Relaxed structures from a DFT study of W at the coincidence interface of Rh(111) with Ti-terminated TiN(111)

They can include metastable forms and reference structures, such as a clean host or a free molecule. Learned potentials proposed many of the starting structures, and made any amorphous part.

A slab (N39Rh96Ti52W, net moment 7.2 μB), relaxed in r2SCAN with the first 42 atoms held:
188
Lattice="10.7495 0 0 -5.3747 9.3093 0 0 0 33.36" pbc="T T F"
N -0.822 3.368 12.535
N 2.042 4.051 12.544
N -2.903 5.515 12.544
N -0.008 6.21 12.513
N 2.861 6.926 12.535
N -2.062 8.337 12.535
N 0.837 9.066 12.544
N 9.095 0.505 12.559
N 1.25 1.18 12.559
N 4.157 1.887 12.59
N 7.029 2.67 12.59
N 4.915 4.766 12.59
N 5.756 7.637 12.559
Ti 10.742 0.004 13.714
Ti 2.906 0.68 13.732
Ti 5.868 1.401 13.734
Ti 8.7 2.19 13.732
Ti 0.792 2.842 13.739
Ti 3.639 3.526 13.734
Ti 6.594 4.394 13.734
Ti -1.244 5.057 13.727
Ti 1.609 5.716 13.727
Ti 4.495 6.453 13.732
Ti -3.324 7.202 13.739
Ti -0.388 7.858 13.727
Ti 2.509 8.586 13.739
Rh -0.04 1.537 15.825
Rh -0.008 6.21 15.833
Rh 4.056 8.519 15.825
Rh -4.039 8.576 15.825
Rh 8.003 1.464 15.874
Rh 2.625 1.646 15.874
Rh -1.332 3.81 15.857
Rh 1.386 3.95 15.861
Rh -2.662 6.133 15.861
Rh 5.472 6.212 15.874
Rh 2.733 6.264 15.857
Rh 1.253 8.548 15.861
Rh -1.425 8.557 15.857
Rh 5.28 1.582 15.988
Rh 6.731 3.795 15.988
Rh 4.089 3.945 15.988
W 0.091 6.297 4.615
Ti 10.738 0.003 6.489
Ti 2.885 0.719 6.5
Ti 5.774 1.418 6.501
Ti 8.676 2.156 6.498
Ti 0.806 2.899 6.476
Ti 3.702 3.598 6.502
Ti 6.629 4.307 6.5
Ti -1.195 5.068 6.492
Ti 1.578 5.754 6.513
Ti 4.536 6.45 6.497
Ti -3.284 7.157 6.476
Ti -0.405 7.814 6.513
Ti 2.44 8.564 6.471
N 4.53 0.27 7.631
N 7.436 0.953 7.61
N -0.419 1.675 7.612
N 2.468 2.393 7.613
N 5.368 3.108 7.613
N 8.253 3.809 7.624
N 3.329 5.254 7.63
N 6.197 5.975 7.612
N 4.121 8.122 7.611
N -3.73 8.833 7.612
N 0.399 4.537 7.673
N -1.664 6.682 7.673
N 1.231 7.404 7.686
Ti 9.082 0.48 8.826
Ti 1.234 1.202 8.828
Ti 4.124 1.932 8.844
Ti 7.01 2.621 8.842
Ti -0.85 3.336 8.839
Ti 2.071 4.057 8.842
Ti 4.97 4.773 8.844
Ti -2.912 5.486 8.841
Ti 2.905 6.92 8.844
Ti 5.783 7.64 8.827
Ti -2.077 8.376 8.841
Ti 0.819 9.092 8.845
Ti -0.011 6.208 8.911
N 10.741 0.004 10.087
N 2.886 0.721 10.094
N 5.78 1.444 10.105
N 8.673 2.151 10.094
N 0.824 2.866 10.088
N 3.718 3.585 10.105
N 6.604 4.296 10.105
N -1.255 5.01 10.097
N 1.654 5.731 10.099
N 4.543 6.449 10.095
N -3.32 7.162 10.088
N -0.425 7.89 10.099
N 2.472 8.603 10.09
Ti -0.41 1.678 11.339
Ti 4.118 8.129 11.34
Ti -3.732 8.825 11.34
Ti 4.552 0.236 11.354
Ti 7.45 0.971 11.357
Ti 2.475 2.372 11.357
Ti 5.367 3.107 11.384
Ti 8.261 3.838 11.353
Ti 0.413 4.535 11.355
Ti 3.287 5.248 11.354
Ti 6.176 5.98 11.357
Ti -1.669 6.684 11.355
Ti 1.232 7.412 11.354
Rh 1.329 0.796 18.114
Rh 6.672 0.759 18.148
Rh 9.39 0.765 18.115
Rh 0.009 3.123 18.119
Rh 2.682 3.154 18.148
Rh -1.328 5.418 18.137
Rh 6.751 5.411 18.149
Rh 1.34 5.463 18.137
Rh -2.689 7.741 18.119
Rh -0.032 7.752 18.137
Rh 2.66 7.769 18.119
Rh 5.386 7.762 18.114
Rh 3.984 0.775 18.155
Rh 5.368 3.108 18.191
Rh 8.081 3.075 18.155
Rh 4.04 5.473 18.155
Rh 2.666 0 20.321
Rh 5.35 0.003 20.332
Rh 8.053 0.007 20.318
Rh 10.743 0.005 20.309
Rh -1.338 2.321 20.321
Rh 1.341 2.333 20.318
Rh 4.016 2.336 20.34
Rh 6.713 2.323 20.34
Rh 8.067 4.644 20.332
Rh 0.004 4.656 20.323
Rh 2.689 4.676 20.331
Rh 5.376 4.665 20.341
Rh -1.357 6.979 20.323
Rh 1.335 6.997 20.323
Rh 4.029 7.002 20.32
Rh 6.712 6.983 20.319
Rh -0.002 1.554 22.526
Rh 2.679 1.553 22.529
Rh 5.369 1.554 22.532
Rh 8.063 1.553 22.529
Rh -1.343 3.881 22.524
Rh 1.34 3.884 22.523
Rh 4.026 3.886 22.532
Rh 6.717 3.883 22.532
Rh -2.691 6.21 22.524
Rh -0.004 6.211 22.52
Rh 2.683 6.216 22.524
Rh 5.371 6.216 22.529
Rh -4.038 8.537 22.526
Rh -1.352 8.536 22.525
Rh 1.339 8.538 22.523
Rh 4.028 8.541 22.526
Rh 1.337 0.779 24.71
Rh 4.023 0.78 24.706
Rh 6.712 0.78 24.706
Rh 9.401 0.78 24.71
Rh -0.004 3.107 24.706
Rh 2.68 3.108 24.706
Rh 5.369 3.108 24.707
Rh 8.058 3.107 24.706
Rh -1.349 5.434 24.703
Rh 1.338 5.437 24.703
Rh 4.025 5.437 24.706
Rh 6.713 5.436 24.706
Rh -2.695 7.761 24.706
Rh -0.008 7.762 24.703
Rh 2.68 7.765 24.706
Rh 5.368 7.764 24.71
Rh -0.002 0.005 26.864
Rh 2.686 0.003 26.862
Rh 5.372 0.004 26.859
Rh 8.059 0.006 26.862
Rh -1.344 2.333 26.861
Rh 1.344 2.332 26.862
Rh 4.03 2.331 26.861
Rh 6.717 2.333 26.861
Rh -2.689 4.659 26.859
Rh -0.001 4.66 26.858
Rh 2.685 4.66 26.859
Rh 5.372 4.659 26.861
Rh -1.346 6.985 26.858
Rh 1.341 6.987 26.858
Rh 4.028 6.987 26.862
Rh 6.715 6.985 26.862

A slab (N39Rh96Ti52W, net moment 8.9 μB), relaxed in r2SCAN with the first 42 atoms held:
188
Lattice="10.7495 0 0 -5.3747 9.3093 0 0 0 33.36" pbc="T T F"
N -0.822 3.368 12.535
N 2.042 4.051 12.544
N -2.903 5.515 12.544
N -0.008 6.21 12.513
N 2.861 6.926 12.535
N -2.062 8.337 12.535
N 0.837 9.066 12.544
N 9.095 0.505 12.559
N 1.25 1.18 12.559
N 4.157 1.887 12.59
N 7.029 2.67 12.59
N 4.915 4.766 12.59
N 5.756 7.637 12.559
Ti 10.742 0.004 13.714
Ti 2.906 0.68 13.732
Ti 5.868 1.401 13.734
Ti 8.7 2.19 13.732
Ti 0.792 2.842 13.739
Ti 3.639 3.526 13.734
Ti 6.594 4.394 13.734
Ti -1.244 5.057 13.727
Ti 1.609 5.716 13.727
Ti 4.495 6.453 13.732
Ti -3.324 7.202 13.739
Ti -0.388 7.858 13.727
Ti 2.509 8.586 13.739
Rh -0.04 1.537 15.825
Rh -0.008 6.21 15.833
Rh 4.056 8.519 15.825
Rh -4.039 8.576 15.825
Rh 8.003 1.464 15.874
Rh 2.625 1.646 15.874
Rh -1.332 3.81 15.857
Rh 1.386 3.95 15.861
Rh -2.662 6.133 15.861
Rh 5.472 6.212 15.874
Rh 2.733 6.264 15.857
Rh 1.253 8.548 15.861
Rh -1.425 8.557 15.857
Rh 5.28 1.582 15.988
Rh 6.731 3.795 15.988
Rh 4.089 3.945 15.988
W 5.363 3.11 4.657
Ti 10.741 0.005 6.478
Ti 2.906 0.738 6.482
Ti 5.766 1.492 6.533
Ti 8.649 2.16 6.483
Ti 0.823 2.866 6.492
Ti 3.769 3.569 6.533
Ti 6.564 4.26 6.531
Ti -1.253 5.01 6.496
Ti 1.652 5.733 6.496
Ti 4.545 6.422 6.482
Ti -3.321 7.162 6.493
Ti -0.426 7.888 6.496
Ti 2.472 8.604 6.492
N 4.516 0.236 7.633
N 7.459 0.967 7.629
N -0.42 1.676 7.606
N 2.467 2.366 7.629
N 8.278 3.806 7.632
N 0.41 4.539 7.618
N 3.305 5.279 7.632
N 6.175 5.989 7.629
N -1.665 6.685 7.617
N 1.231 7.408 7.618
N 4.125 8.12 7.606
N -3.728 8.835 7.606
N 5.367 3.107 7.769
Ti 9.096 0.486 8.828
Ti 1.233 1.189 8.828
Ti -0.826 3.344 8.832
Ti 2.066 4.056 8.832
Ti -2.911 5.492 8.832
Ti -0.008 6.21 8.828
Ti 2.884 6.935 8.831
Ti 5.772 7.647 8.828
Ti -2.081 8.353 8.832
Ti 0.821 9.084 8.832
Ti 4.114 1.897 8.882
Ti 7.042 2.628 8.882
Ti 4.945 4.798 8.882
N 10.742 0.004 10.096
N 2.881 0.708 10.101
N 5.784 1.436 10.118
N 8.688 2.155 10.101
N 0.829 2.863 10.089
N 3.71 3.582 10.118
N 6.606 4.304 10.118
N -1.248 5.015 10.082
N 1.647 5.734 10.083
N 4.531 6.46 10.101
N -3.326 7.159 10.089
N -0.423 7.882 10.083
N 2.472 8.609 10.09
Ti -0.413 1.68 11.337
Ti 0.413 4.54 11.347
Ti -1.665 6.681 11.347
Ti 1.228 7.411 11.347
Ti 4.118 8.124 11.337
Ti -3.728 8.827 11.337
Ti 4.551 0.234 11.361
Ti 7.445 0.966 11.361
Ti 2.473 2.378 11.361
Ti 5.367 3.107 11.39
Ti 8.263 3.838 11.361
Ti 3.286 5.25 11.362
Ti 6.182 5.978 11.361
Rh 1.329 0.796 18.114
Rh 6.672 0.759 18.148
Rh 9.39 0.765 18.114
Rh 0.009 3.123 18.119
Rh 2.682 3.153 18.148
Rh -1.328 5.418 18.137
Rh 6.751 5.411 18.149
Rh 1.34 5.462 18.137
Rh -2.689 7.74 18.119
Rh -0.032 7.751 18.137
Rh 2.66 7.769 18.119
Rh 5.386 7.762 18.114
Rh 3.984 0.775 18.155
Rh 5.368 3.107 18.191
Rh 8.081 3.075 18.154
Rh 4.04 5.473 18.155
Rh 2.666 -0.001 20.321
Rh 5.35 0.003 20.332
Rh 8.053 0.006 20.318
Rh 10.744 0.004 20.309
Rh -1.338 2.32 20.32
Rh 1.341 2.333 20.318
Rh 4.017 2.335 20.34
Rh 6.713 2.322 20.34
Rh 8.067 4.643 20.332
Rh 0.005 4.656 20.323
Rh 2.689 4.676 20.331
Rh 5.377 4.664 20.341
Rh -1.357 6.979 20.323
Rh 1.335 6.996 20.323
Rh 4.029 7.002 20.32
Rh 6.712 6.982 20.319
Rh -0.002 1.553 22.526
Rh 2.679 1.552 22.529
Rh 5.369 1.553 22.532
Rh 8.063 1.553 22.529
Rh -1.343 3.881 22.524
Rh 1.341 3.883 22.523
Rh 4.026 3.885 22.532
Rh 6.718 3.882 22.532
Rh -2.691 6.21 22.524
Rh -0.004 6.21 22.52
Rh 2.684 6.215 22.524
Rh 5.371 6.216 22.529
Rh -4.037 8.537 22.526
Rh -1.351 8.535 22.525
Rh 1.339 8.538 22.523
Rh 4.028 8.54 22.526
Rh 1.337 0.779 24.71
Rh 4.023 0.779 24.706
Rh 6.713 0.779 24.705
Rh 9.401 0.78 24.71
Rh -0.004 3.107 24.706
Rh 2.681 3.107 24.705
Rh 5.369 3.107 24.707
Rh 8.058 3.106 24.706
Rh -1.349 5.433 24.703
Rh 1.338 5.436 24.703
Rh 4.025 5.437 24.706
Rh 6.713 5.435 24.706
Rh -2.695 7.761 24.706
Rh -0.008 7.761 24.703
Rh 2.681 7.764 24.706
Rh 5.368 7.763 24.71
Rh -0.002 0.004 26.864
Rh 2.686 0.002 26.862
Rh 5.372 0.003 26.859
Rh 8.06 0.006 26.862
Rh -1.344 2.332 26.862
Rh 1.344 2.331 26.862
Rh 4.03 2.33 26.861
Rh 6.717 2.332 26.861
Rh -2.689 4.658 26.859
Rh 0 4.659 26.858
Rh 2.686 4.659 26.859
Rh 5.372 4.659 26.861
Rh -1.346 6.985 26.858
Rh 1.341 6.987 26.858
Rh 4.028 6.987 26.862
Rh 6.716 6.985 26.862

A slab (N39Rh96Ti52W, net moment 8.9 μB), relaxed in r2SCAN with the first 42 atoms held:
188
Lattice="10.7495 0 0 -5.3747 9.3093 0 0 0 33.36" pbc="T T F"
N -0.822 3.368 12.535
N 2.042 4.051 12.544
N -2.903 5.515 12.544
N -0.008 6.21 12.513
N 2.861 6.926 12.535
N -2.062 8.337 12.535
N 0.837 9.066 12.544
N 9.095 0.505 12.559
N 1.25 1.18 12.559
N 4.157 1.887 12.59
N 7.029 2.67 12.59
N 4.915 4.766 12.59
N 5.756 7.637 12.559
Ti 10.742 0.004 13.714
Ti 2.906 0.68 13.732
Ti 5.868 1.401 13.734
Ti 8.7 2.19 13.732
Ti 0.792 2.842 13.739
Ti 3.639 3.526 13.734
Ti 6.594 4.394 13.734
Ti -1.244 5.057 13.727
Ti 1.609 5.716 13.727
Ti 4.495 6.453 13.732
Ti -3.324 7.202 13.739
Ti -0.388 7.858 13.727
Ti 2.509 8.586 13.739
Rh -0.04 1.537 15.825
Rh -0.008 6.21 15.833
Rh 4.056 8.519 15.825
Rh -4.039 8.576 15.825
Rh 8.003 1.464 15.874
Rh 2.625 1.646 15.874
Rh -1.332 3.81 15.857
Rh 1.386 3.95 15.861
Rh -2.662 6.133 15.861
Rh 5.472 6.212 15.874
Rh 2.733 6.264 15.857
Rh 1.253 8.548 15.861
Rh -1.425 8.557 15.857
Rh 5.28 1.582 15.988
Rh 6.731 3.795 15.988
Rh 4.089 3.945 15.988
W 7.429 0.966 4.653
Ti 10.717 0.014 6.479
Ti 2.889 0.72 6.493
Ti 5.834 1.422 6.533
Ti 8.631 2.114 6.528
Ti 0.815 2.863 6.495
Ti 3.72 3.585 6.5
Ti 6.61 4.275 6.486
Ti -1.253 5.014 6.493
Ti 1.644 5.74 6.495
Ti 4.54 6.453 6.493
Ti -3.317 7.166 6.481
Ti -0.403 7.9 6.482
Ti 2.458 8.656 6.527
N 4.532 0.22 7.629
N -0.401 1.659 7.629
N 2.478 2.391 7.621
N 5.372 3.132 7.636
N 8.243 3.843 7.629
N 0.405 4.535 7.617
N 3.298 5.258 7.621
N 6.191 5.971 7.609
N -1.663 6.688 7.606
N 1.209 7.399 7.629
N 4.15 8.127 7.625
N -3.729 8.836 7.606
N 7.434 0.963 7.765
Ti 1.245 1.193 8.83
Ti 4.137 1.912 8.841
Ti -0.842 3.343 8.832
Ti 2.059 4.059 8.832
Ti 4.949 4.787 8.839
Ti -2.911 5.502 8.829
Ti -0.016 6.204 8.826
Ti 2.884 6.932 8.831
Ti 5.785 7.645 8.828
Ti -2.074 8.353 8.829
Ti 9.11 0.48 8.872
Ti 7.013 2.656 8.882
Ti 0.807 9.061 8.874
N 0.003 0.001 10.098
N 2.894 0.714 10.094
N 5.778 1.442 10.118
N 8.68 2.162 10.11
N 0.826 2.865 10.087
N 3.716 3.583 10.1
N 6.6 4.313 10.108
N -1.254 5.014 10.085
N 1.645 5.733 10.082
N 4.534 6.454 10.094
N -3.321 7.162 10.093
N -0.43 7.875 10.091
N 2.474 8.599 10.105
Ti -0.408 1.682 11.343
Ti 0.413 4.539 11.347
Ti -1.665 6.683 11.346
Ti 4.116 8.121 11.344
Ti -3.731 8.825 11.337
Ti 4.548 0.241 11.362
Ti 7.446 0.971 11.363
Ti 2.478 2.375 11.355
Ti 5.364 3.108 11.388
Ti 8.265 3.838 11.361
Ti 3.288 5.249 11.355
Ti 6.178 5.975 11.354
Ti 1.229 7.407 11.353
Rh 1.329 0.796 18.114
Rh 6.672 0.759 18.148
Rh 9.39 0.765 18.114
Rh 0.009 3.123 18.119
Rh 2.682 3.154 18.148
Rh -1.328 5.419 18.137
Rh 6.751 5.411 18.148
Rh 1.34 5.463 18.137
Rh -2.689 7.741 18.119
Rh -0.032 7.752 18.137
Rh 2.659 7.769 18.119
Rh 5.386 7.762 18.114
Rh 3.984 0.775 18.155
Rh 5.368 3.108 18.191
Rh 8.081 3.075 18.154
Rh 4.04 5.473 18.155
Rh 2.666 0 20.32
Rh 5.35 0.003 20.332
Rh 8.053 0.007 20.318
Rh 10.743 0.005 20.309
Rh -1.338 2.321 20.32
Rh 1.341 2.333 20.318
Rh 4.016 2.336 20.34
Rh 6.713 2.323 20.34
Rh 8.067 4.644 20.332
Rh 0.004 4.656 20.323
Rh 2.689 4.676 20.331
Rh 5.376 4.665 20.34
Rh -1.357 6.979 20.323
Rh 1.335 6.997 20.323
Rh 4.029 7.002 20.32
Rh 6.712 6.983 20.318
Rh -0.002 1.554 22.526
Rh 2.679 1.553 22.529
Rh 5.369 1.554 22.532
Rh 8.063 1.553 22.529
Rh -1.343 3.881 22.524
Rh 1.34 3.884 22.523
Rh 4.026 3.886 22.532
Rh 6.718 3.883 22.532
Rh -2.691 6.21 22.523
Rh -0.004 6.211 22.52
Rh 2.683 6.216 22.524
Rh 5.371 6.216 22.529
Rh -4.038 8.537 22.526
Rh -1.352 8.536 22.524
Rh 1.339 8.538 22.523
Rh 4.028 8.541 22.526
Rh 1.337 0.779 24.71
Rh 4.023 0.779 24.706
Rh 6.712 0.78 24.705
Rh 9.401 0.78 24.709
Rh -0.004 3.107 24.705
Rh 2.68 3.108 24.705
Rh 5.369 3.108 24.707
Rh 8.058 3.107 24.706
Rh -1.349 5.434 24.703
Rh 1.338 5.436 24.703
Rh 4.025 5.437 24.706
Rh 6.713 5.436 24.705
Rh -2.695 7.761 24.705
Rh -0.008 7.762 24.703
Rh 2.68 7.764 24.705
Rh 5.368 7.764 24.71
Rh -0.002 0.005 26.864
Rh 2.686 0.003 26.862
Rh 5.372 0.004 26.859
Rh 8.059 0.006 26.862
Rh -1.344 2.333 26.861
Rh 1.344 2.332 26.862
Rh 4.03 2.331 26.861
Rh 6.717 2.332 26.861
Rh -2.689 4.659 26.859
Rh -0.001 4.66 26.858
Rh 2.685 4.66 26.859
Rh 5.372 4.659 26.861
Rh -1.346 6.985 26.858
Rh 1.341 6.987 26.858
Rh 4.028 6.987 26.862
Rh 6.715 6.985 26.862
